Relaxed structures from a DFT study of SiMe3(NMe2) adsorbed on TiN(111), with a full layer of O in the places of the next N, and H on one O in three

They can include metastable forms and reference structures, such as a clean host or a free molecule. Learned potentials proposed many of the starting structures, and made any amorphous part.

A slab (C5H19N37O24SiTi48), relaxed in r2SCAN+rVV10 with the first 48 atoms held:
134
Lattice="10.3475 0 0 -5.1737 8.9612 0 0 0 31" pbc="T T F"
O 1.725 0 5
O 6.898 0 5
O -0.862 1.494 5
O 4.311 1.494 5
O 1.725 2.987 5
O 6.898 2.987 5
O -0.862 4.481 5
O 4.311 4.481 5
O -3.449 5.974 5
O 1.725 5.974 5
O -0.862 7.468 5
O 4.311 7.468 5
Ti 3.449 0 5.95
Ti 8.623 0 5.95
Ti 0.862 1.494 5.95
Ti 6.036 1.494 5.95
Ti -1.725 2.987 5.95
Ti 3.449 2.987 5.95
Ti 0.862 4.481 5.95
Ti 6.036 4.481 5.95
Ti -1.725 5.974 5.95
Ti 3.449 5.974 5.95
Ti -4.311 7.468 5.95
Ti 0.862 7.468 5.95
N 0 0 7.17
N 5.174 0 7.17
N 2.587 1.494 7.17
N 7.761 1.494 7.17
N 0 2.987 7.17
N 5.174 2.987 7.17
N -2.587 4.481 7.17
N 2.587 4.481 7.17
N 0 5.974 7.17
N 5.174 5.974 7.17
N -2.587 7.468 7.17
N 2.587 7.468 7.17
Ti 1.725 0 8.389
Ti 6.898 0 8.389
Ti -0.862 1.494 8.389
Ti 4.311 1.494 8.389
Ti 1.725 2.987 8.389
Ti 6.898 2.987 8.389
Ti -0.862 4.481 8.389
Ti 4.311 4.481 8.389
Ti -3.449 5.974 8.389
Ti 1.725 5.974 8.389
Ti -0.862 7.468 8.389
Ti 4.311 7.468 8.389
N 0.861 1.498 9.616
N 6.035 1.496 9.616
N -1.72 2.988 9.617
N 3.454 2.987 9.616
N 0.86 4.479 9.613
N 6.034 4.476 9.614
N -1.726 5.979 9.617
N 3.448 5.978 9.614
N -4.307 7.469 9.616
N 0.865 7.469 9.616
N -1.726 8.957 9.615
N 3.447 8.959 9.612
Ti 0 0.002 10.836
Ti 2.588 1.493 10.841
Ti 7.762 1.493 10.839
Ti -2.588 4.481 10.842
Ti 2.588 4.478 10.835
Ti -0.003 5.974 10.84
Ti 5.175 5.971 10.835
Ti -0.001 8.96 10.842
Ti 0.003 2.993 10.856
Ti 5.177 2.985 10.857
Ti -2.589 7.47 10.857
Ti 2.587 7.47 10.856
N -0.859 1.499 12.07
N 4.317 1.502 12.071
N 1.71 2.986 12.069
N 6.884 2.989 12.071
N -0.857 4.469 12.071
N 4.317 4.472 12.068
N -3.442 5.981 12.068
N 1.727 5.982 12.062
N -0.868 7.468 12.077
N 4.302 7.469 12.058
N -3.439 8.952 12.069
N 1.73 8.952 12.067
Ti 0.9 1.419 13.249
Ti 6.077 1.424 13.249
Ti 3.368 2.988 13.245
Ti 8.541 2.986 13.248
Ti 3.478 5.93 13.247
Ti 5.959 7.465 13.233
Ti 8.65 0.047 13.263
Ti 3.496 0.071 13.262
Ti 0.904 4.553 13.252
Ti 6.074 4.558 13.259
Ti -1.679 5.907 13.254
Ti 0.814 7.47 13.266
O 2.584 1.491 14.275
O 7.761 1.491 14.274
O 2.584 4.482 14.272
O 7.757 4.479 14.276
O 0.001 5.969 14.277
O 5.166 5.974 14.276
O 0.004 8.957 14.286
O 5.169 8.957 14.276
O -0.001 2.984 14.383
O 5.169 2.986 14.386
O -2.592 7.467 14.385
O 2.603 7.458 14.36
H 0 2.982 15.345
H 5.147 2.988 15.348
H -2.637 7.471 15.347
H 2.715 7.411 15.427
H 3.774 4.685 16.184
H 5.556 7.827 16.209
H 7.118 0.413 16.505
H 0.631 7.394 16.546
H 8.833 0.37 16.899
H 1.36 5.828 16.89
N 2.701 7.454 16.916
H 6.439 6.662 17.215
C 1.368 6.882 17.17
C 5.642 7.411 17.215
C 2.688 8.908 17.155
C 3.968 4.8 17.252
H 4.928 4.332 17.492
Si 4.044 6.598 17.727
H 3.191 4.261 17.799
H -4.419 8.214 17.898
H 7.621 0.185 18.199
H 1.072 6.985 18.222
C 3.827 6.757 19.581
H 2.896 6.303 19.929
H 3.841 7.798 19.91
H 4.647 6.245 20.093

A slab (C5H19N37O24SiTi48), relaxed in r2SCAN+rVV10 with the first 48 atoms held:
134
Lattice="10.3475 0 0 -5.1737 8.9612 0 0 0 31" pbc="T T F"
O 1.725 0 5
O 6.898 0 5
O -0.862 1.494 5
O 4.311 1.494 5
O 1.725 2.987 5
O 6.898 2.987 5
O -0.862 4.481 5
O 4.311 4.481 5
O -3.449 5.974 5
O 1.725 5.974 5
O -0.862 7.468 5
O 4.311 7.468 5
Ti 3.449 0 5.95
Ti 8.623 0 5.95
Ti 0.862 1.494 5.95
Ti 6.036 1.494 5.95
Ti -1.725 2.987 5.95
Ti 3.449 2.987 5.95
Ti 0.862 4.481 5.95
Ti 6.036 4.481 5.95
Ti -1.725 5.974 5.95
Ti 3.449 5.974 5.95
Ti -4.311 7.468 5.95
Ti 0.862 7.468 5.95
N 0 0 7.17
N 5.174 0 7.17
N 2.587 1.494 7.17
N 7.761 1.494 7.17
N 0 2.987 7.17
N 5.174 2.987 7.17
N -2.587 4.481 7.17
N 2.587 4.481 7.17
N 0 5.974 7.17
N 5.174 5.974 7.17
N -2.587 7.468 7.17
N 2.587 7.468 7.17
Ti 1.725 0 8.389
Ti 6.898 0 8.389
Ti -0.862 1.494 8.389
Ti 4.311 1.494 8.389
Ti 1.725 2.987 8.389
Ti 6.898 2.987 8.389
Ti -0.862 4.481 8.389
Ti 4.311 4.481 8.389
Ti -3.449 5.974 8.389
Ti 1.725 5.974 8.389
Ti -0.862 7.468 8.389
Ti 4.311 7.468 8.389
N 0.861 1.498 9.616
N 6.034 1.497 9.616
N -1.719 2.988 9.616
N 3.454 2.988 9.617
N 0.862 4.478 9.614
N 6.034 4.477 9.615
N -1.726 5.978 9.617
N 3.448 5.977 9.615
N -4.308 7.468 9.616
N 0.866 7.468 9.614
N -1.727 8.958 9.614
N 3.447 8.958 9.611
Ti 0 0.001 10.836
Ti 2.587 1.494 10.841
Ti 7.762 1.495 10.835
Ti 2.588 4.478 10.841
Ti 7.76 4.479 10.841
Ti -0.002 5.974 10.839
Ti 5.174 5.971 10.839
Ti -0.002 8.959 10.836
Ti 0.004 2.993 10.858
Ti 5.176 2.986 10.857
Ti -2.589 7.469 10.855
Ti 2.588 7.468 10.856
N -0.859 1.5 12.068
N 4.314 1.504 12.068
N 1.712 2.987 12.072
N 6.886 2.99 12.069
N -0.856 4.467 12.072
N 4.315 4.474 12.076
N -3.443 5.981 12.069
N 1.729 5.981 12.066
N -0.871 7.467 12.072
N 4.301 7.466 12.062
N -3.441 8.949 12.069
N 1.728 8.951 12.059
Ti 0.902 1.422 13.246
Ti 6.078 1.428 13.234
Ti -1.68 5.903 13.249
Ti 5.955 7.468 13.245
Ti 8.648 0.046 13.253
Ti 3.495 0.071 13.255
Ti 3.366 2.993 13.255
Ti 8.54 2.981 13.252
Ti 0.904 4.551 13.257
Ti 6.074 4.554 13.26
Ti 3.474 5.932 13.263
Ti 0.81 7.469 13.26
O 2.586 1.488 14.275
O 7.759 1.483 14.276
O 2.585 4.483 14.286
O 7.759 4.475 14.276
O -0.002 5.973 14.275
O 5.174 5.973 14.275
O 0.001 8.956 14.275
O 5.168 8.955 14.273
O -0.002 2.98 14.387
O 5.173 2.979 14.386
O -2.588 7.465 14.383
O 2.585 7.48 14.36
H 5.182 2.934 15.348
H -0.005 2.954 15.349
H -2.594 7.462 15.344
H 2.594 7.577 15.431
H 5.955 0.83 16.222
H 9.515 0.934 16.183
H 1.426 5.823 16.501
H 3.797 5.823 16.516
H 0.514 7.27 16.921
H 4.704 7.294 16.855
N 2.608 7.512 16.916
C 3.826 6.716 17.145
C 9.313 1.059 17.248
C 1.409 6.694 17.161
C 6.213 1.031 17.264
H 6.368 2.107 17.387
H -1.179 2.124 17.458
Si 7.774 0.135 17.744
H -0.156 0.725 17.805
H 5.366 0.741 17.889
H 1.355 6.35 18.202
H 3.919 6.407 18.194
C 2.615 8.809 19.595
H 1.741 8.247 19.931
H 3.509 8.274 19.923
H 7.776 0.809 20.117

A slab (C5H19N37O24SiTi48), relaxed in r2SCAN+rVV10 with the first 48 atoms held:
134
Lattice="10.3475 0 0 -5.1737 8.9612 0 0 0 31" pbc="T T F"
O 1.725 0 5
O 6.898 0 5
O -0.862 1.494 5
O 4.311 1.494 5
O 1.725 2.987 5
O 6.898 2.987 5
O -0.862 4.481 5
O 4.311 4.481 5
O -3.449 5.974 5
O 1.725 5.974 5
O -0.862 7.468 5
O 4.311 7.468 5
Ti 3.449 0 5.95
Ti 8.623 0 5.95
Ti 0.862 1.494 5.95
Ti 6.036 1.494 5.95
Ti -1.725 2.987 5.95
Ti 3.449 2.987 5.95
Ti 0.862 4.481 5.95
Ti 6.036 4.481 5.95
Ti -1.725 5.974 5.95
Ti 3.449 5.974 5.95
Ti -4.311 7.468 5.95
Ti 0.862 7.468 5.95
N 0 0 7.17
N 5.174 0 7.17
N 2.587 1.494 7.17
N 7.761 1.494 7.17
N 0 2.987 7.17
N 5.174 2.987 7.17
N -2.587 4.481 7.17
N 2.587 4.481 7.17
N 0 5.974 7.17
N 5.174 5.974 7.17
N -2.587 7.468 7.17
N 2.587 7.468 7.17
Ti 1.725 0 8.389
Ti 6.898 0 8.389
Ti -0.862 1.494 8.389
Ti 4.311 1.494 8.389
Ti 1.725 2.987 8.389
Ti 6.898 2.987 8.389
Ti -0.862 4.481 8.389
Ti 4.311 4.481 8.389
Ti -3.449 5.974 8.389
Ti 1.725 5.974 8.389
Ti -0.862 7.468 8.389
Ti 4.311 7.468 8.389
N 0.861 1.497 9.616
N 6.035 1.498 9.616
N -1.72 2.988 9.617
N 3.454 2.988 9.616
N 0.86 4.477 9.615
N 6.035 4.478 9.614
N -1.726 5.977 9.615
N 3.447 5.978 9.617
N -4.308 7.468 9.614
N 0.866 7.468 9.616
N -1.726 8.958 9.612
N 3.446 8.958 9.614
Ti 5.174 0.001 10.836
Ti 2.588 1.495 10.836
Ti 7.76 1.494 10.841
Ti -2.586 4.478 10.841
Ti 2.587 4.479 10.841
Ti 0 5.971 10.839
Ti 5.172 5.974 10.839
Ti 5.171 8.959 10.836
Ti 0.002 2.986 10.857
Ti 5.177 2.993 10.858
Ti -2.586 7.468 10.856
Ti 2.584 7.469 10.855
N -0.86 1.504 12.068
N 4.315 1.5 12.068
N 1.712 2.99 12.068
N 6.885 2.987 12.072
N -0.859 4.474 12.075
N 4.318 4.467 12.072
N -3.445 5.981 12.066
N 1.731 5.982 12.069
N -0.872 7.466 12.062
N 4.303 7.467 12.072
N 1.733 8.949 12.069
N -3.445 8.951 12.059
Ti 0.904 1.428 13.234
Ti 6.075 1.422 13.247
Ti 3.494 5.903 13.249
Ti 0.781 7.468 13.245
Ti 3.474 0.045 13.253
Ti 8.668 0.071 13.255
Ti 3.366 2.981 13.252
Ti 8.54 2.992 13.255
Ti 0.901 4.554 13.259
Ti 6.077 4.551 13.257
Ti -1.7 5.932 13.262
Ti 5.984 7.468 13.26
O 2.584 1.483 14.276
O 7.759 1.488 14.275
O -2.588 4.483 14.286
O 2.585 4.476 14.276
O 0.001 5.973 14.275
O 5.172 5.973 14.276
O -0.006 8.955 14.275
O 5.174 8.956 14.274
O -0.001 2.979 14.386
O 5.172 2.981 14.387
O -2.588 7.48 14.36
O 2.585 7.465 14.383
H 0.006 2.936 15.347
H 5.167 2.955 15.35
H 2.581 7.462 15.344
H -2.57 7.574 15.432
H 0.748 0.799 16.227
H 4.298 0.957 16.182
H 6.693 5.773 16.502
H -1.286 5.864 16.508
H -0.436 7.368 16.844
H 5.726 7.182 16.929
N -2.538 7.505 16.916
C -1.29 6.756 17.138
C 4.085 1.099 17.243
C -3.704 6.641 17.164
C 0.988 0.972 17.278
H 1.097 2.049 17.444
H 3.897 2.162 17.423
Si 2.579 0.125 17.747
H 4.971 0.812 17.814
H 0.146 0.627 17.882
H 6.607 6.293 18.204
H -1.18 6.449 18.186
C -2.563 8.795 19.597
H -3.417 8.203 19.935
H -1.651 8.287 19.919
H 2.57 0.791 20.123

A slab (C5H19N37O24SiTi48), relaxed in r2SCAN+rVV10 with the first 48 atoms held:
134
Lattice="10.3475 0 0 -5.1737 8.9612 0 0 0 31" pbc="T T F"
O 1.725 0 5
O 6.898 0 5
O -0.862 1.494 5
O 4.311 1.494 5
O 1.725 2.987 5
O 6.898 2.987 5
O -0.862 4.481 5
O 4.311 4.481 5
O -3.449 5.974 5
O 1.725 5.974 5
O -0.862 7.468 5
O 4.311 7.468 5
Ti 3.449 0 5.95
Ti 8.623 0 5.95
Ti 0.862 1.494 5.95
Ti 6.036 1.494 5.95
Ti -1.725 2.987 5.95
Ti 3.449 2.987 5.95
Ti 0.862 4.481 5.95
Ti 6.036 4.481 5.95
Ti -1.725 5.974 5.95
Ti 3.449 5.974 5.95
Ti -4.311 7.468 5.95
Ti 0.862 7.468 5.95
N 0 0 7.17
N 5.174 0 7.17
N 2.587 1.494 7.17
N 7.761 1.494 7.17
N 0 2.987 7.17
N 5.174 2.987 7.17
N -2.587 4.481 7.17
N 2.587 4.481 7.17
N 0 5.974 7.17
N 5.174 5.974 7.17
N -2.587 7.468 7.17
N 2.587 7.468 7.17
Ti 1.725 0 8.389
Ti 6.898 0 8.389
Ti -0.862 1.494 8.389
Ti 4.311 1.494 8.389
Ti 1.725 2.987 8.389
Ti 6.898 2.987 8.389
Ti -0.862 4.481 8.389
Ti 4.311 4.481 8.389
Ti -3.449 5.974 8.389
Ti 1.725 5.974 8.389
Ti -0.862 7.468 8.389
Ti 4.311 7.468 8.389
N 0.862 1.497 9.616
N 6.034 1.497 9.617
N -1.72 2.987 9.616
N 3.454 2.988 9.617
N 0.861 4.477 9.615
N 6.034 4.477 9.613
N -1.726 5.977 9.614
N 3.446 5.979 9.616
N -4.308 7.468 9.614
N 0.865 7.469 9.616
N -1.726 8.959 9.613
N 3.446 8.957 9.614
Ti 5.173 0.001 10.842
Ti 2.588 1.495 10.84
Ti 7.759 1.493 10.841
Ti -2.585 4.477 10.835
Ti 2.588 4.48 10.842
Ti -0.002 5.973 10.839
Ti 5.169 5.973 10.834
Ti 5.172 8.96 10.836
Ti 0.003 2.986 10.855
Ti 5.177 2.992 10.858
Ti -2.585 7.47 10.856
Ti 2.584 7.47 10.857
N -0.858 1.504 12.068
N 4.313 1.497 12.075
N 1.712 2.989 12.071
N 6.885 2.984 12.069
N -0.858 4.473 12.071
N 4.315 4.468 12.069
N -3.444 5.98 12.058
N 1.731 5.984 12.07
N -0.873 7.468 12.067
N 4.301 7.467 12.069
N -3.443 8.953 12.062
N 1.731 8.95 12.072
Ti 0.904 1.423 13.245
Ti 8.539 2.992 13.249
Ti 6.073 4.55 13.24
Ti 5.983 7.468 13.247
Ti 3.474 0.042 13.27
Ti 8.665 0.072 13.252
Ti 6.073 1.419 13.255
Ti 3.368 2.982 13.254
Ti 0.904 4.554 13.255
Ti -1.696 5.929 13.259
Ti 3.497 5.905 13.252
Ti 0.782 7.468 13.25
O 2.583 1.491 14.276
O 7.761 1.492 14.275
O -2.588 4.482 14.275
O 2.587 4.479 14.276
O -0.002 5.97 14.275
O 5.179 5.975 14.276
O -5.171 8.957 14.273
O -0.006 8.955 14.286
O -0.002 2.984 14.383
O 5.176 2.987 14.386
O -2.604 7.454 14.359
O 2.589 7.466 14.386
H -0.006 2.974 15.344
H 5.202 3.014 15.348
H 2.603 7.473 15.348
H -2.702 7.394 15.428
H 6.616 4.715 16.215
H 4.757 7.784 16.177
H 3.43 0.305 16.532
H -0.611 7.179 16.505
H 1.705 0.397 16.871
H -1.451 5.685 16.911
N -2.66 7.412 16.916
C 6.262 4.843 17.24
C -1.371 6.744 17.159
C 4.749 7.549 17.243
C -2.542 8.86 17.158
H 5.233 4.476 17.304
H 3.883 6.915 17.46
Si 6.298 6.64 17.733
H 4.626 8.482 17.798
H 6.881 4.226 17.896
H 2.86 0.12 18.208
H -1.046 6.852 18.202
C -3.811 6.774 19.587
H -2.9 6.274 19.922
H -3.772 7.812 19.924
H 5.698 6.298 20.102

A slab (C5H19N37O24SiTi48), relaxed in r2SCAN+rVV10 with the first 48 atoms held:
134
Lattice="10.3475 0 0 -5.1737 8.9612 0 0 0 31" pbc="T T F"
O 1.725 0 5
O 6.898 0 5
O -0.862 1.494 5
O 4.311 1.494 5
O 1.725 2.987 5
O 6.898 2.987 5
O -0.862 4.481 5
O 4.311 4.481 5
O -3.449 5.974 5
O 1.725 5.974 5
O -0.862 7.468 5
O 4.311 7.468 5
Ti 3.449 0 5.95
Ti 8.623 0 5.95
Ti 0.862 1.494 5.95
Ti 6.036 1.494 5.95
Ti -1.725 2.987 5.95
Ti 3.449 2.987 5.95
Ti 0.862 4.481 5.95
Ti 6.036 4.481 5.95
Ti -1.725 5.974 5.95
Ti 3.449 5.974 5.95
Ti -4.311 7.468 5.95
Ti 0.862 7.468 5.95
N 0 0 7.17
N 5.174 0 7.17
N 2.587 1.494 7.17
N 7.761 1.494 7.17
N 0 2.987 7.17
N 5.174 2.987 7.17
N -2.587 4.481 7.17
N 2.587 4.481 7.17
N 0 5.974 7.17
N 5.174 5.974 7.17
N -2.587 7.468 7.17
N 2.587 7.468 7.17
Ti 1.725 0 8.389
Ti 6.898 0 8.389
Ti -0.862 1.494 8.389
Ti 4.311 1.494 8.389
Ti 1.725 2.987 8.389
Ti 6.898 2.987 8.389
Ti -0.862 4.481 8.389
Ti 4.311 4.481 8.389
Ti -3.449 5.974 8.389
Ti 1.725 5.974 8.389
Ti -0.862 7.468 8.389
Ti 4.311 7.468 8.389
N 0.861 1.497 9.617
N 6.035 1.497 9.616
N -1.72 2.987 9.616
N 3.453 2.987 9.616
N 0.86 4.476 9.614
N 6.034 4.477 9.613
N -1.726 5.978 9.616
N 3.447 5.978 9.615
N -4.308 7.468 9.616
N 0.866 7.468 9.616
N -1.727 8.958 9.614
N 3.447 8.958 9.614
Ti 2.585 1.493 10.84
Ti 7.761 1.492 10.838
Ti 2.586 4.478 10.837
Ti 7.76 4.479 10.837
Ti -0.001 5.972 10.838
Ti 5.173 5.973 10.836
Ti -0.001 8.96 10.838
Ti 5.174 8.96 10.84
Ti 0.001 2.989 10.859
Ti 5.175 2.989 10.857
Ti -2.586 7.47 10.858
Ti 2.588 7.47 10.858
N -0.858 1.501 12.071
N 4.315 1.501 12.069
N 1.712 2.987 12.072
N 6.886 2.987 12.068
N -0.856 4.469 12.07
N 4.317 4.468 12.067
N -3.445 5.982 12.066
N 1.727 5.982 12.066
N -0.876 7.468 12.07
N 4.299 7.469 12.068
N 1.731 8.95 12.069
N -3.443 8.95 12.072
Ti 6.077 1.424 13.248
Ti -1.684 5.905 13.25
Ti 3.488 5.908 13.24
Ti 3.489 0.071 13.263
Ti 8.662 0.071 13.261
Ti 0.902 1.422 13.252
Ti 3.369 2.988 13.251
Ti 8.541 2.989 13.251
Ti 0.906 4.552 13.259
Ti 6.076 4.551 13.253
Ti 0.781 7.468 13.252
Ti 5.956 7.468 13.251
O 2.586 1.492 14.275
O 7.759 1.492 14.274
O 2.589 4.481 14.279
O 7.755 4.48 14.276
O -0.001 5.97 14.272
O 5.171 5.967 14.274
O -0.001 8.959 14.271
O 5.171 8.955 14.279
O -0.002 2.985 14.385
O 5.175 2.984 14.374
O -2.586 7.463 14.375
O 2.579 7.465 14.37
H -0.006 2.984 15.347
H 5.19 2.98 15.338
H -2.617 7.412 15.34
H 2.597 7.419 15.335
H 6.656 5.943 16.378
H 3.562 5.999 16.383
H 4.018 3.9 16.889
H -3.751 7.608 17.011
H 3.724 7.655 17.007
H 5.567 3.039 17.172
C -3.708 6.548 17.289
C 3.614 6.603 17.292
C 4.662 3.459 17.654
H -2.783 6.372 17.843
H 2.686 6.482 17.854
H 4.121 2.611 18.09
Si 5.114 6.12 18.297
N 5.001 4.43 18.672
H 6.799 3.481 19.313
C 5.837 3.85 19.704
H 5.062 8.15 19.679
C 5.155 7.083 19.896
H 5.329 2.999 20.173
H 6.088 6.95 20.447
H 6.047 4.581 20.485
H 4.329 6.804 20.554

A slab (C5H19N37O24SiTi48), relaxed in rev-vdW-DF2 with the first 48 atoms held:
134
Lattice="10.362 0 0 -5.181 8.9737 0 0 0 31.0434" pbc="T T F"
O 1.727 0 5.007
O 6.908 0 5.007
O -0.863 1.496 5.007
O 4.317 1.496 5.007
O 1.727 2.991 5.007
O 6.908 2.991 5.007
O -0.863 4.487 5.007
O 4.317 4.487 5.007
O -3.454 5.982 5.007
O 1.727 5.982 5.007
O -0.863 7.479 5.007
O 4.317 7.479 5.007
Ti 3.454 0 5.958
Ti 8.635 0 5.958
Ti 0.863 1.496 5.958
Ti 6.045 1.496 5.958
Ti -1.727 2.991 5.958
Ti 3.454 2.991 5.958
Ti 0.863 4.487 5.958
Ti 6.045 4.487 5.958
Ti -1.727 5.982 5.958
Ti 3.454 5.982 5.958
Ti -4.317 7.479 5.958
Ti 0.863 7.479 5.958
N 0 0 7.18
N 5.181 0 7.18
N 2.591 1.496 7.18
N 7.772 1.496 7.18
N 0 2.991 7.18
N 5.181 2.991 7.18
N -2.591 4.487 7.18
N 2.591 4.487 7.18
N 0 5.982 7.18
N 5.181 5.982 7.18
N -2.591 7.479 7.18
N 2.591 7.479 7.18
Ti 1.727 0 8.401
Ti 6.908 0 8.401
Ti -0.863 1.496 8.401
Ti 4.317 1.496 8.401
Ti 1.727 2.991 8.401
Ti 6.908 2.991 8.401
Ti -0.863 4.487 8.401
Ti 4.317 4.487 8.401
Ti -3.454 5.982 8.401
Ti 1.727 5.982 8.401
Ti -0.863 7.479 8.401
Ti 4.317 7.479 8.401
N 0.862 1.501 9.63
N 6.043 1.499 9.629
N -1.722 2.993 9.629
N 3.458 2.992 9.63
N 0.863 4.484 9.628
N 6.042 4.483 9.628
N -1.729 5.987 9.63
N 3.453 5.985 9.628
N -4.314 7.479 9.629
N 0.867 7.479 9.628
N -1.73 8.97 9.628
N 3.452 8.971 9.625
Ti 0.001 0.002 10.852
Ti 2.59 1.496 10.856
Ti 7.773 1.497 10.851
Ti 0.003 2.997 10.873
Ti 5.183 2.991 10.871
Ti -2.59 4.486 10.855
Ti 2.592 4.485 10.855
Ti -0.002 5.983 10.853
Ti 5.181 5.98 10.854
Ti -2.593 7.48 10.87
Ti 2.591 7.479 10.87
Ti -0.002 8.972 10.851
N -0.86 1.502 12.083
N 4.32 1.507 12.082
N 1.714 2.991 12.087
N 6.895 2.994 12.083
N -0.857 4.474 12.086
N 4.321 4.48 12.089
N -3.448 5.991 12.084
N 1.731 5.99 12.079
N -0.872 7.478 12.086
N 4.308 7.478 12.076
N -3.446 8.963 12.084
N 1.731 8.964 12.074
Ti 8.658 0.044 13.273
Ti 3.499 0.072 13.272
Ti 0.901 1.424 13.264
Ti 6.086 1.43 13.252
Ti 3.371 2.997 13.271
Ti 8.553 2.985 13.268
Ti 0.905 4.558 13.273
Ti 6.083 4.561 13.275
Ti -1.682 5.913 13.266
Ti 3.478 5.942 13.276
Ti 0.814 7.48 13.277
Ti 5.963 7.479 13.263
O 2.589 1.492 14.301
O 7.768 1.487 14.302
O 2.588 4.49 14.312
O 7.77 4.483 14.302
O -0.001 5.981 14.302
O 5.181 5.982 14.3
O 0.001 8.97 14.3
O 5.176 8.968 14.301
O -0.002 2.986 14.412
O 5.18 2.985 14.41
O -2.592 7.476 14.409
O 2.59 7.487 14.391
H 5.188 2.947 15.382
H -0.006 2.967 15.384
H -2.596 7.475 15.38
H 2.603 7.529 15.478
H 9.456 0.908 16.25
H 5.93 0.729 16.289
H 1.502 5.663 16.552
H 3.877 5.744 16.563
H 4.742 7.252 16.914
H 0.53 7.086 16.976
N 2.628 7.401 16.973
C 1.452 6.539 17.216
C 3.875 6.641 17.2
C 9.272 0.992 17.33
C 6.16 0.872 17.356
H 6.262 1.952 17.556
H 9.111 2.053 17.58
Si 7.755 0.015 17.826
H 5.305 0.503 17.943
H -0.189 0.653 17.863
H 1.41 6.189 18.265
H 3.977 6.327 18.256
C 2.601 8.681 19.683
H 1.739 8.084 20.017
H 3.519 8.167 20.006
H 7.741 0.669 20.219

A slab (C5H19N37O24SiTi48), relaxed in vdW-DF2 with the first 48 atoms held:
134
Lattice="10.6041 0 0 -5.3021 9.1834 0 0 0 31.7688" pbc="T T F"
O 1.768 0 5.124
O 7.069 0 5.124
O -0.883 1.531 5.124
O 4.418 1.531 5.124
O 1.768 3.061 5.124
O 7.069 3.061 5.124
O -0.883 4.592 5.124
O 4.418 4.592 5.124
O -3.535 6.122 5.124
O 1.768 6.122 5.124
O -0.883 7.653 5.124
O 4.418 7.653 5.124
Ti 3.534 0 6.098
Ti 8.837 0 6.098
Ti 0.883 1.531 6.098
Ti 6.186 1.531 6.098
Ti -1.768 3.061 6.098
Ti 3.534 3.061 6.098
Ti 0.883 4.592 6.098
Ti 6.186 4.592 6.098
Ti -1.768 6.122 6.098
Ti 3.534 6.122 6.098
Ti -4.418 7.653 6.098
Ti 0.883 7.653 6.098
N 0 0 7.348
N 5.302 0 7.348
N 2.651 1.531 7.348
N 7.953 1.531 7.348
N 0 3.061 7.348
N 5.302 3.061 7.348
N -2.651 4.592 7.348
N 2.651 4.592 7.348
N 0 6.122 7.348
N 5.302 6.122 7.348
N -2.651 7.653 7.348
N 2.651 7.653 7.348
Ti 1.768 0 8.597
Ti 7.069 0 8.597
Ti -0.883 1.531 8.597
Ti 4.418 1.531 8.597
Ti 1.768 3.061 8.597
Ti 7.069 3.061 8.597
Ti -0.883 4.592 8.597
Ti 4.418 4.592 8.597
Ti -3.535 6.122 8.597
Ti 1.768 6.122 8.597
Ti -0.883 7.653 8.597
Ti 4.418 7.653 8.597
N 3.533 9.18 9.849
N 0.882 1.536 9.853
N 6.184 1.535 9.852
N -1.762 3.063 9.852
N 3.54 3.062 9.853
N 0.882 4.588 9.851
N 6.183 4.587 9.851
N -1.769 6.127 9.853
N 3.533 6.126 9.852
N -4.414 7.653 9.852
N 0.888 7.653 9.851
N -1.77 9.179 9.851
Ti 0 0.001 11.096
Ti 2.651 1.531 11.1
Ti 7.955 1.532 11.095
Ti 0.004 3.068 11.132
Ti 5.305 3.061 11.131
Ti 2.653 4.589 11.1
Ti 7.953 4.59 11.1
Ti -0.002 6.123 11.098
Ti 5.301 6.12 11.099
Ti -2.653 7.656 11.13
Ti 2.652 7.655 11.13
Ti -0.001 9.18 11.096
N -0.88 1.537 12.364
N 4.42 1.539 12.364
N 1.756 3.062 12.369
N 7.059 3.064 12.365
N -0.878 4.581 12.368
N 4.423 4.584 12.37
N -3.53 6.129 12.366
N 1.77 6.128 12.362
N -0.893 7.653 12.367
N 4.41 7.652 12.359
N -3.528 9.174 12.366
N 1.771 9.175 12.357
Ti 3.587 0.084 13.586
Ti 8.871 0.062 13.583
Ti 0.929 1.449 13.577
Ti 6.234 1.455 13.564
Ti 3.44 3.069 13.585
Ti 8.742 3.056 13.582
Ti 0.931 4.674 13.586
Ti 6.23 4.678 13.59
Ti -1.716 6.042 13.579
Ti 3.57 6.064 13.584
Ti 0.812 7.655 13.586
Ti 6.092 7.654 13.576
O 2.65 1.527 14.609
O 7.952 1.523 14.609
O 2.649 4.595 14.619
O 7.952 4.588 14.61
O 0 6.122 14.611
O 5.302 6.122 14.611
O 0.001 9.18 14.607
O 5.298 9.179 14.607
O -0.002 3.056 14.727
O 5.302 3.055 14.726
O -2.652 7.652 14.723
O 2.649 7.66 14.705
H -0.004 3.039 15.697
H 5.308 3.027 15.696
H -2.656 7.65 15.693
H 2.652 7.683 15.729
H 6.176 0.77 16.724
H 9.611 0.904 16.685
H 1.465 5.826 16.982
H 3.858 5.829 17.001
H 0.541 7.262 17.423
H 4.77 7.283 17.402
N 2.655 7.522 17.448
C 1.436 6.684 17.658
C 3.885 6.7 17.659
C 6.368 0.85 17.796
C 9.489 0.897 17.769
H 6.471 1.91 18.052
H 9.394 1.933 18.114
H -0.204 0.485 18.211
H 5.492 0.466 18.326
Si 2.645 9.12 18.282
H 1.365 6.312 18.69
H 3.973 6.349 18.697
C 2.669 8.863 20.163
H 1.802 8.293 20.508
H 3.569 8.334 20.491
H 7.954 0.644 20.68
